Relaxed crystal structures

Ca2GaSbN4 (Pmn21), relaxed in r2SCAN:
{"group": "Pmn2_1", "cell": {"a": 6.796, "b": 6.62, "c": 5.44}, "sites": [["Ca", "4b", 0.2487, 0.1709, 0], ["Ga", "2a", 0, 0.3498, 0.4767], ["Sb", "2a", 0, 0.6482, 0.9768], ["N", "2a", 0, 0.377, 0.1228], ["N", "2a", 0, 0.6168, 0.6137], ["N", "4b", 0.2503, 0.1905, 0.5513]]}

BiMg2GaN4 (Pmn21), relaxed in r2SCAN:
{"group": "Pmn2_1", "cell": {"a": 6.682, "b": 5.938, "c": 5.439}, "sites": [["Mg", "4b", 0.2504, 0.1645, 0], ["Ga", "2a", 0, 0.3328, 0.4957], ["Bi", "2a", 0, 0.6564, 0.9955], ["N", "2a", 0, 0.3261, 0.1374], ["N", "2a", 0, 0.6481, 0.6035], ["N", "4b", 0.2371, 0.1703, 0.6146]]}
